Relaxed surfaces of AgNb2O6 (Pbcn)

Miller indices refer to the conventional cell with roughly a = 14.9 Å, b = 5.8 Å, c = 5.2 Å. A slab's termination, or an adsorbate's site, needn't be the most stable one. Unless it was free, the lattice is the bulk crystal's, which may come from another functional.

A (100) slab with H added as an adsorbate (4 Ag, 1 H, 8 Nb and 24 O atoms, net moment 1 μB), relaxed in r2SCAN with the first 11 atoms held:
37
Lattice="5.2014 0 0 0 5.7709 0 0 0 29.6238" pbc="T T F"
Ag 4.406 1.831 6.318
O 1.114 2.203 7.441
O 3.658 3.541 7.499
O 3.321 0.515 7.825
O 0.696 5.259 7.86
Nb 1.659 1.026 8.605
Nb 4.263 4.715 8.622
O 5.175 0.853 9.903
O 2.574 4.951 9.899
O 2.545 2.169 10.141
O 5.148 3.607 10.147
Nb 4.213 1.845 11.17
Nb 1.645 3.94 11.18
O 3.229 3.406 12.232
O 3.613 0.581 12.326
O 0.641 2.391 12.272
O 1.003 5.259 12.29
Ag 1.383 1.008 13.569
Ag 4.001 4.772 13.594
O 1.721 5.235 14.916
O 4.343 0.547 15.023
O 2.077 2.351 15.057
O 4.683 3.405 15.089
Nb 1.122 3.922 15.972
Nb 3.694 1.821 16.069
O 0.169 2.182 17.185
O 2.776 3.663 17.176
O 2.789 0.779 17.428
O 0.293 4.948 17.428
Nb 3.835 4.688 18.49
Nb 1.063 1.135 18.574
O 4.748 0.454 19.457
O 4.229 3.497 19.699
O 2.251 5.422 19.728
O 1.688 2.259 19.753
H 2.727 0.265 20.306
Ag 0.881 3.979 20.869

A (100) slab with H added as an adsorbate (4 Ag, 1 H, 8 Nb and 24 O atoms, net moment 1 μB), relaxed in r2SCAN with the first 11 atoms held:
37
Lattice="5.2014 0 0 0 5.7709 0 0 0 29.6238" pbc="T T F"
Ag 4.406 1.831 6.318
O 1.114 2.203 7.441
O 3.658 3.541 7.499
O 3.321 0.515 7.825
O 0.696 5.259 7.86
Nb 1.659 1.026 8.605
Nb 4.263 4.715 8.622
O 5.175 0.853 9.903
O 2.574 4.951 9.899
O 2.545 2.169 10.141
O 5.148 3.607 10.147
Nb 4.24 1.842 11.173
Nb 1.616 3.939 11.169
O 0.616 2.398 12.224
O 3.603 0.515 12.301
O 3.249 3.411 12.284
O 1.005 5.197 12.309
Ag 1.399 1.028 13.58
Ag 3.985 4.787 13.569
O 4.324 0.544 14.902
O 4.661 3.457 15.039
O 1.711 5.236 15.025
O 2.091 2.413 15.089
Nb 3.715 1.854 15.967
Nb 1.097 3.947 16.057
O 0.172 2.127 17.129
O 2.779 3.631 17.204
O 2.825 0.812 17.349
O 0.191 4.964 17.48
Nb 1.197 1.067 18.477
Nb 3.671 4.663 18.586
O 4.648 0.582 19.497
O 2.097 5.319 19.453
O 1.686 2.242 19.66
H 4.157 1.364 19.802
O 4.192 3.479 19.786
Ag 0.916 3.988 20.816

A (100) slab with H added as an adsorbate (4 Ag, 1 H, 8 Nb and 24 O atoms, net moment 1.1 μB), relaxed in r2SCAN with the first 11 atoms held:
37
Lattice="5.2014 0 0 0 5.7709 0 0 0 29.6238" pbc="T T F"
Ag 4.406 1.831 6.318
O 1.114 2.203 7.441
O 3.658 3.541 7.499
O 3.321 0.515 7.825
O 0.696 5.259 7.86
Nb 1.659 1.026 8.605
Nb 4.263 4.715 8.622
O 5.175 0.853 9.903
O 2.574 4.951 9.899
O 2.545 2.169 10.141
O 5.148 3.607 10.147
Nb 4.209 1.842 11.168
Nb 1.649 3.938 11.173
O 3.222 3.396 12.218
O 3.604 0.587 12.316
O 0.647 2.377 12.287
O 1.008 5.266 12.296
Ag 1.38 0.996 13.572
Ag 4.002 4.76 13.578
O 1.706 5.239 14.917
O 4.322 0.561 15.005
O 2.06 2.324 15.044
O 4.703 3.367 15.073
Nb 3.72 1.873 16.011
Nb 1.103 3.948 16.01
O 2.78 3.677 17.12
O 0.191 2.129 17.213
O 2.803 0.784 17.433
O 0.169 4.959 17.353
Nb 3.625 4.884 18.485
Nb 1.078 1.067 18.597
O 2.032 5.231 19.427
O 4.692 0.423 19.467
O 4.037 3.432 19.688
O 1.754 2.188 19.796
H 3.312 2.773 19.851
Ag 0.767 3.944 20.775

A (100) slab (4 Ag, 8 Nb and 24 O atoms), relaxed in r2SCAN with the first 11 atoms held:
36
Lattice="5.2014 0 0 0 5.7709 0 0 0 29.6238" pbc="T T F"
Ag 4.406 1.831 6.318
O 1.114 2.203 7.441
O 3.658 3.541 7.499
O 3.321 0.515 7.825
O 0.696 5.259 7.86
Nb 1.659 1.026 8.605
Nb 4.263 4.715 8.622
O 5.175 0.853 9.903
O 2.574 4.951 9.899
O 2.545 2.169 10.141
O 5.148 3.607 10.147
Nb 4.218 1.836 11.162
Nb 1.626 3.942 11.159
O 0.651 2.364 12.243
O 3.254 3.425 12.239
O 3.609 0.52 12.276
O 1.009 5.261 12.264
Ag 1.297 0.988 13.557
Ag 3.901 4.792 13.565
O 1.59 5.26 14.845
O 4.188 0.519 14.858
O 1.944 2.353 14.882
O 4.547 3.415 14.878
Nb 3.572 1.838 15.963
Nb 0.981 3.943 15.959
O 0.051 2.172 16.974
O 2.654 3.61 16.979
O 2.624 0.828 17.222
O 0.024 4.926 17.217
Nb 0.937 1.064 18.499
Nb 3.541 4.754 18.517
O 4.504 0.518 19.261
O 1.877 5.263 19.294
O 1.54 2.236 19.625
O 4.083 3.571 19.677
Ag 0.792 3.949 20.803
